Relaxed surfaces of ZnCd3Te4 (I-42m)

Miller indices refer to the conventional cell with roughly a = 6.4 Å, c = 12.8 Å. A slab's termination, or an adsorbate's site, needn't be the most stable one. Unless it was free, the lattice is the bulk crystal's, which may come from another functional.

A (103) slab (18 Cd, 24 Te and 6 Zn atoms), relaxed in r2SCAN+rVV10 with the first 18 atoms held:
48
Lattice="11.9819 0 0 3.4272 12.3496 0 0 0 25.0294" pbc="T T F"
Te 2.512 4.209 10.74
Te 4.226 10.384 10.74
Cd 5.127 5.227 11.084
Cd 6.841 11.402 11.084
Te 6.844 3.007 11.427
Te 8.557 9.181 11.427
Cd 9.405 4.04 11.971
Cd 11.118 10.215 11.971
Te 11.236 1.952 12.427
Te 12.949 8.126 12.427
Zn 1.7 2.853 12.858
Zn 3.414 9.028 12.858
Te 3.332 0.82 13.29
Te 5.046 6.995 13.29
Cd 5.978 1.666 13.746
Cd 7.691 7.841 13.746
Te 9.353 5.635 14.29
Te 11.067 11.81 14.29
Te 7.324 2.808 6.953
Te 11.882 1.449 7.706
Te 13.79 7.574 7.701
Cd 9.739 3.195 8.03
Te 6.121 6.336 8.649
Cd 12.749 9.834 8.591
Te 4.304 0.264 8.712
Cd 2.275 2.085 8.932
Cd 4.213 8.243 8.996
Zn 6.4 1.782 9.052
Te 10.211 5.522 9.675
Te 11.766 11.948 9.839
Zn 8.2 7.163 9.852
Cd 11.101 0.309 10.134
Cd 12.85 6.417 10.142
Cd 10.317 0.497 14.675
Cd 11.981 6.624 14.663
Te 3.716 10.745 14.876
Te 1.684 4.392 15.025
Cd 4.432 4.884 14.998
Zn 8.552 3.698 15.815
Zn 10.126 9.911 15.814
Cd 6.505 11.91 15.862
Te 7.676 9.37 16.103
Te 6.086 3.104 16.204
Cd 13.786 9.506 16.194
Cd 0.834 2.371 16.891
Te 10.069 2.012 17.017
Te 11.671 8.194 17.044
Te 2.729 0.968 18.129
